Relaxed crystal structures

Y2SbTe (R-3m), relaxed in r2SCAN:
{"group": "R-3m", "cell": {"a": 4.376, "c": 21.49}, "sites": [["Y", "6c", 0, 0, 0.2542], ["Sb", "3a", 0, 0, 0], ["Te", "3b", 0, 0, 0.5]]}
